Relaxed structures: Cu9Ga4 with Pb on 3 of 16 Ga sites

The cell and atoms relaxed within their starting symmetry. The learned potential PET-MAD chose the sites of any additives.

The crystal (Cu36Ga13Pb3), relaxed in r2SCAN:
{"group": "R3m", "cell": {"a": 12.392, "c": 15.424}, "sites": [["Cu", "3a", 0, 0, 0.3203], ["Cu", "3a", 0, 0, 0.5871], ["Cu", "3a", 0, 0, 0.8531], ["Cu", "9b", 0.0835, 0.5418, 0.0466], ["Cu", "9b", 0.0969, 0.5484, 0.5594], ["Cu", "9b", 0.0988, 0.1975, 0.2229], ["Cu", "9b", 0.1039, 0.5519, 0.7279], ["Cu", "9b", 0.111, 0.5555, 0.2159], ["Cu", "9b", 0.1384, 0.0692, 0.4545], ["Cu", "9b", 0.212, 0.424, 0.2682], ["Cu", "9b", 0.2159, 0.4317, 0.4918], ["Cu", "9b", 0.218, 0.436, 0.7986], ["Cu", "18c", 0.0207, 0.3443, 0.6441], ["Ga", "3a", 0, 0, 0.1326], ["Ga", "9b", 0.1609, 0.0804, 0.9755], ["Ga", "9b", 0.2209, 0.4418, 0.9712], ["Ga", "18c", 0.0366, 0.3491, 0.1475], ["Pb", "9b", 0.0931, 0.1861, 0.72]]}
